Relaxed surfaces of SrGa2S4 (Fddd)

Miller indices refer to the conventional cell with roughly a = 20.8 Å, b = 20.4 Å, c = 12.2 Å. A slab's termination, or an adsorbate's site, needn't be the most stable one. Unless it was free, the lattice is the bulk crystal's, which may come from another functional.

A (110) slab (32 Ga, 64 S and 16 Sr atoms), relaxed in r2SCAN+rVV10 with the first 40 atoms held:
112
Lattice="12.2026 0 0 0 14.6065 0 0 0 29.115" pbc="T T F"
Ga 11.16 6.413 11.957
Ga 1.042 13.716 11.957
Ga 4.592 7 12.577
Ga 7.61 14.303 12.577
Sr 1.525 3.533 12.747
Sr 7.627 3.533 12.747
Sr 4.576 10.836 12.747
Sr 10.677 10.836 12.747
Ga 4.592 0.066 12.918
Ga 7.61 7.369 12.918
Ga 11.16 0.653 13.538
Ga 1.042 7.956 13.538
S 8.973 0.99 13.906
S 3.23 8.293 13.906
S 6.117 5.967 13.956
S 12.189 5.956 13.955
S 0.014 13.259 13.955
S 6.085 13.271 13.956
S 3.113 1.256 14.113
S 9.09 8.559 14.113
S 12.14 2.131 15.002
S 0.062 9.434 15.002
S 3.065 4.701 15.19
S 9.136 4.702 15.201
S 3.067 12.005 15.201
S 9.138 12.004 15.19
S 6.28 2.333 15.271
S 5.922 9.637 15.271
Ga 4.093 2.695 15.614
Ga 8.11 9.999 15.614
Ga 10.661 3.306 16.211
Ga 1.542 10.61 16.211
Sr 4.576 7.098 16.425
Sr 10.677 7.152 16.372
Sr 7.627 14.401 16.425
Sr 1.525 14.456 16.372
Ga 7.643 3.641 16.586
Ga 4.56 10.944 16.586
Ga 2.008 4.252 17.183
Ga 10.194 11.555 17.183
S 8.903 4.775 7.837
S 3.299 12.078 7.837
S 11.888 2.502 7.871
S 2.886 4.862 7.885
S 0.315 9.805 7.871
S 9.317 12.165 7.885
S 7.291 1.112 8.009
S 4.912 8.415 8.009
Ga 1.468 3.384 8.814
Ga 10.735 10.688 8.814
Ga 7.677 3.084 8.892
Ga 4.525 10.387 8.892
Sr 10.151 0.206 9.143
Ga 10.537 3.916 9.12
Sr 7.358 7.163 9.12
Sr 2.051 7.509 9.143
Ga 1.666 11.22 9.12
Sr 4.845 14.466 9.12
Ga 4.033 4.348 9.803
Ga 8.169 11.651 9.803
S 6.226 4.502 10.071
S 5.977 11.806 10.071
S 2.952 2.346 10.202
S 9.251 9.649 10.202
S 12.168 5.054 10.256
S 0.035 12.357 10.256
S 9.306 2.625 10.545
S 2.897 9.928 10.545
S 3.132 5.777 11.397
S 9.071 13.08 11.397
S 12.168 1.084 11.531
S 0.035 8.387 11.531
S 6.105 1.105 11.564
S 8.968 6.082 11.574
S 6.097 8.409 11.564
S 3.235 13.386 11.574
S 12.041 4.634 17.519
S 0.162 11.937 17.519
S 3.031 2.241 17.581
S 9.173 2.289 17.622
S 9.172 9.544 17.581
S 3.03 9.593 17.622
S 6.142 4.803 17.79
S 6.06 12.106 17.79
S 12.062 0.837 18.61
S 0.141 8.14 18.61
S 2.98 5.708 18.81
S 9.223 13.011 18.81
S 6.166 0.934 18.956
S 6.036 8.238 18.956
S 9.314 6.059 19.129
S 2.888 13.363 19.129
Ga 7.11 6.195 19.347
Ga 5.093 13.498 19.347
Sr 4.416 3.286 19.989
Ga 1.398 6.873 20.009
Sr 7.786 10.589 19.989
Ga 10.805 14.176 20.009
Sr 11.283 3.306 20.102
Sr 0.92 10.609 20.102
Ga 1.497 0.274 20.234
Ga 10.705 7.577 20.234
Ga 4.552 7.269 20.367
Ga 7.651 14.572 20.367
S 1.931 2.243 21.121
S 10.271 9.546 21.121
S 9.41 0.921 21.266
S 5.885 5.694 21.252
S 12.028 5.988 21.329
S 2.792 8.224 21.266
S 6.317 12.998 21.252
S 0.175 13.291 21.329

A (121) slab (48 Ga, 96 S and 24 Sr atoms), relaxed in r2SCAN+rVV10:
168
Lattice="11.9234 0 0 0.565 29.5515 0 0 0 25.5738" pbc="T T F"
S 7.747 3.529 7.595
S 4.931 0.762 7.732
S 8.068 18.326 7.666
S 5.257 15.544 7.75
S 10.78 0.641 7.91
S 1.992 3.071 7.923
S 11.123 15.405 7.917
S 2.313 17.869 7.981
S 11.968 9.943 8.295
S 9.31 12.345 8.295
S 0.853 24.748 8.314
S 9.644 27.136 8.312
S 6.037 10.041 8.384
S 3.32 12.391 8.392
S 6.791 24.844 8.391
S 3.639 27.158 8.424
Ga 6.427 2.251 8.702
Ga 9.804 10.33 8.711
Ga 3.869 10.379 8.748
Ga 6.747 17.019 8.737
Ga 0.24 2.11 8.844
Ga 2.987 25.18 8.827
Ga 8.947 25.203 8.848
Ga 0.566 16.872 8.879
Ga 3.449 1.699 9.113
Sr 0.398 12.898 9.068
Sr 6.407 13.062 9.063
Ga 3.77 16.467 9.137
Sr 0.615 27.707 9.082
Sr 6.637 27.874 9.064
Sr 9.089 5.372 9.242
Sr 3.241 5.458 9.313
Sr 9.464 20.168 9.275
Sr 3.613 20.246 9.35
S 0.242 6.243 9.644
S 0.582 21.033 9.639
S 6.176 6.32 9.678
S 3.036 8.542 9.682
S 9.003 8.532 9.722
S 6.536 21.106 9.668
S 3.813 23.341 9.742
S 9.756 23.34 9.744
Ga 9.665 1.02 9.879
Ga 0.732 8.499 9.852
Ga 6.708 8.551 9.91
Ga 9.991 15.763 9.881
Ga 12.052 23.298 9.856
Ga 6.119 23.355 9.908
S 7.496 0.819 10.229
S 7.819 15.549 10.221
S 1.786 0.631 10.349
S 4.807 3.135 10.256
S 2.099 15.376 10.344
S 5.118 17.887 10.306
S 10.76 3.044 10.355
S 11.059 17.788 10.384
S 10.916 14.302 11.43
S 11.177 29.125 11.44
S 1.803 11.754 11.6
S 7.791 11.758 11.574
S 5.049 14.099 11.645
S 2.098 26.535 11.606
S 8.097 26.543 11.576
S 5.319 28.887 11.662
Ga 5.695 6.478 11.916
Ga 11.639 6.451 11.883
Ga 2.856 13.77 11.926
Ga 0.958 21.201 11.907
Ga 6.917 21.225 11.93
Ga 3.118 28.566 11.899
S 9.361 6.24 12.134
S 0.213 8.678 12.083
S 6.179 8.704 12.144
S 0.565 23.444 12.114
S 3.403 6.265 12.166
S 3.244 21.004 12.195
S 9.208 20.993 12.175
S 6.531 23.467 12.172
Ga 9.304 13.198 12.542
Ga 9.598 27.982 12.547
Sr 6.103 1.909 12.721
Sr 6.462 16.648 12.721
Sr 0.146 1.898 12.822
Sr 3.195 9.293 12.752
Sr 0.492 16.641 12.821
Sr 3.541 24.036 12.752
Sr 9.149 9.286 12.852
Sr 9.507 24.025 12.852
Ga 6.307 12.736 13.031
Ga 6.577 27.504 13.027
S 9.079 2.467 13.402
S 0.443 4.93 13.379
S 6.403 4.941 13.399
S 9.432 17.23 13.43
S 6.25 19.694 13.44
S 12.207 19.669 13.408
S 3.122 2.49 13.46
S 3.474 17.256 13.491
Ga 8.694 4.709 13.643
Ga 0.832 12.164 13.648
Ga 2.729 4.733 13.667
Ga 3.971 19.483 13.691
Ga 9.916 19.456 13.658
Ga 1.134 26.919 13.674
S 10.562 11.835 13.929
S 10.856 26.599 13.912
S 1.884 14.18 13.974
S 7.82 14.176 14
S 8.078 28.943 13.998
S 2.155 28.951 13.968
S 4.694 11.632 14.144
S 4.999 26.361 14.134
S 4.552 8.146 15.19
S 1.588 10.558 15.23
S 4.851 22.89 15.219
S 1.901 25.303 15.225
S 10.493 8.047 15.267
S 10.804 22.799 15.317
S 8.115 25.115 15.345
S 7.792 10.385 15.353
Ga 3.558 2.636 15.718
Ga 9.492 2.579 15.666
Ga 5.62 10.171 15.692
Ga 2.955 17.435 15.722
Ga 8.902 17.383 15.664
Ga 5.946 24.914 15.695
S 5.854 2.594 15.83
S 11.797 2.593 15.832
S 9.075 4.828 15.906
S 3.105 4.901 15.935
S 0.651 17.392 15.891
S 6.607 17.402 15.852
S 9.434 19.614 15.896
S 3.445 19.691 15.929
Sr 11.997 5.688 16.224
Sr 6.147 5.766 16.298
Sr 0.446 20.476 16.261
Sr 6.521 20.562 16.332
Ga 11.84 9.467 16.437
Sr 9.204 12.872 16.511
Sr 3.289 13.036 16.506
Ga 12.162 24.236 16.461
Sr 9.539 27.612 16.51
Sr 3.637 27.778 16.492
Ga 6.663 0.731 16.725
Ga 0.7 0.754 16.747
Ga 3.121 9.062 16.695
Ga 3.447 23.824 16.73
Ga 8.863 8.915 16.837
Ga 11.742 15.555 16.826
Ga 5.807 15.604 16.863
Ga 9.184 23.683 16.872
S 0.613 28.327 17.15
S 8.82 1.09 17.183
S 0.367 13.543 17.182
S 9.574 15.893 17.19
S 2.834 1.186 17.26
S 6.301 13.589 17.279
S 3.642 15.991 17.279
S 6.532 28.349 17.262
S 1.374 8.065 17.592
S 4.488 10.529 17.657
S 1.695 22.863 17.65
S 4.83 25.293 17.664
S 10.353 10.39 17.824
S 10.679 25.172 17.842
S 7.543 7.608 17.908
S 7.863 22.405 17.979

A (010) slab (16 Ga, 32 S and 8 Sr atoms), relaxed in r2SCAN+rVV10 with the first 12 atoms held:
56
Lattice="11.9234 0 0 -5.6792 10.484 0 0 0 25.8501" pbc="T T F"
S 5.963 0.018 12.018
S 9.077 5.23 12.026
S 3.129 5.254 12.026
S 6.243 10.466 12.018
Sr 2.981 0 12.944
Sr 8.943 0 12.906
Sr 0.141 5.242 12.906
Sr 6.103 5.242 12.868
S 1.553 2.609 13.786
S 7.508 2.611 13.794
S -1.271 7.875 13.786
S 4.698 7.873 13.794
Sr 2.981 0 8.219
Sr 6.103 5.242 8.235
S 3.201 5.224 8.539
S 9.005 5.26 8.539
S 0.076 0.03 8.556
S 0.206 10.454 8.556
S 8.851 1.636 10.22
S 3.355 8.848 10.22
Ga 6.614 1.337 10.26
Ga 0.458 1.474 10.343
S -0.128 3.603 10.293
Ga 3.543 3.834 10.316
Ga 9.535 3.767 10.273
Ga -3.261 6.65 10.316
Ga 2.671 6.717 10.273
S 0.411 6.881 10.293
Ga -0.176 9.01 10.343
Ga 5.591 9.147 10.26
S 2.783 1.726 10.422
S 5.826 3.463 10.4
S 6.38 7.021 10.4
S -2.501 8.758 10.422
S 10.55 0.644 15.427
S -1.297 4.147 15.375
S 1.58 6.337 15.375
S 1.656 9.84 15.427
Ga 6.438 1.516 15.491
Ga 0.113 2.316 15.498
Ga 3.067 2.923 15.535
Ga 8.381 3.829 15.535
Ga 3.825 6.655 15.535
Ga -2.784 7.561 15.535
Ga 0.169 8.168 15.498
Ga 5.768 8.968 15.491
S 4.288 1.015 15.559
S 4.617 4.541 15.557
S 7.589 5.943 15.557
S -4.006 9.469 15.559
S 7.545 2.551 17.26
S 1.504 2.688 17.271
S -1.221 7.796 17.271
S 4.661 7.933 17.26
Sr 0.141 5.242 17.542
Sr 8.943 0 17.627

A (131) slab (32 Ga, 64 S and 16 Sr atoms), relaxed in r2SCAN+rVV10 with the first 39 atoms held:
112
Lattice="11.9234 0 0 -2.5571 18.8604 0 0 0 27.6628" pbc="T T F"
S 10.553 0.953 11.672
S 3.129 10.103 11.805
S 9.091 10.127 11.842
S 4.754 0.638 11.881
Ga 0.839 9.923 11.935
Ga 6.801 9.937 11.956
Sr 0.424 14.528 11.977
Sr 6.385 14.549 12.009
Ga 2.549 0.292 12.098
Ga 6.448 18.45 12.554
Ga 3.483 17.894 12.911
Ga -1.984 17.191 13.367
Sr 6.103 2.934 13.456
Sr 0.141 2.955 13.488
Ga 5.688 7.547 13.509
Ga -0.274 7.56 13.529
S 3.397 7.356 13.623
S 7.734 16.845 13.584
S 9.359 7.381 13.66
S 1.936 16.53 13.793
S 1.546 0.25 14.168
S 7.515 0.253 14.175
S 3.116 3.41 14.197
S 9.09 3.43 14.183
S 0.284 9.703 14.153
S 6.243 9.674 14.172
S 1.829 12.846 14.201
S 7.797 12.84 14.196
S -1.088 15.418 14.529
S 0.418 5.787 14.715
S 6.379 5.762 14.679
S 5.037 15.103 14.738
Ga 2.706 5.586 14.816
Ga 8.668 5.591 14.824
Sr 3.263 10.179 14.903
Sr 9.225 10.2 14.935
Ga 2.831 14.768 14.971
Ga 9.288 14.074 15.44
Ga 6.323 13.528 15.812
S 9.695 16.132 7.803
S 3.634 16.167 7.849
Sr 6.345 12.036 8.038
S 6.45 18.578 8.175
S 4.924 2.891 8.276
S 0.503 18.518 8.293
S 10.778 2.701 8.439
S 3.443 12.199 8.369
S 9.246 12.182 8.388
Ga -0.068 16.467 8.375
Ga 5.747 16.592 8.381
S 7.728 5.64 8.695
S 1.984 5.063 8.924
S 0.649 14.464 8.901
Ga 2.914 14.373 9.016
Ga 9.029 14.389 9.029
S 6.698 14.68 8.993
Sr 0.041 0.021 9.087
Sr 5.999 0.22 9.087
Ga 6.415 4.154 9.538
Ga 0.243 3.937 9.66
Ga 3.443 3.495 9.838
Ga 9.637 2.683 10.43
Ga 3.75 11.92 10.622
Ga 9.855 11.881 10.599
S 7.467 2.441 10.74
Sr 3.245 7.145 10.715
Sr 9.146 7.086 10.68
S 0.185 11.678 10.729
S 1.792 2.192 10.844
S 6.064 11.743 10.866
S 4.8 4.673 11.245
S 10.749 4.56 11.311
S 0.282 7.767 11.291
S 6.213 7.835 11.27
S 3.396 14.077 11.267
S 9.399 14.061 11.261
S -1.006 17.265 11.299
S 4.967 17.252 11.285
Ga 0.968 12.843 16.336
Sr 6.438 17.396 16.321
Ga 3.545 3.117 16.443
Ga 9.489 3.095 16.418
Sr 0.536 17.405 16.353
S -1.29 12.484 16.456
S -0.126 3.017 16.602
S 5.844 3.038 16.606
S 4.726 12.245 16.677
Ga 0.712 1.032 17.114
Ga 6.649 1.041 17.127
S 3.119 5.294 17.084
S 9.083 5.252 17.074
S 10.498 8.451 17.097
S 4.509 8.583 17.082
S 7.814 14.713 17.127
S 1.866 14.769 17.065
S 9.415 17.872 17.198
S 3.443 17.881 17.27
S 1.596 10.916 17.519
S 8.815 1.324 17.609
S 2.855 1.355 17.65
Sr 0.106 5.977 17.641
S 7.754 10.583 17.561
Sr 6.157 6.105 17.697
Ga 5.542 10.518 17.917
Ga -0.031 9.62 18.464
Ga 8.902 8.944 18.806
Ga 3.139 9.306 18.785
Sr 9.13 12.652 18.899
S 1.397 8.078 19.42
S 7.677 7.439 19.703
S 10.394 10.315 20.014
S 4.577 10.493 19.951
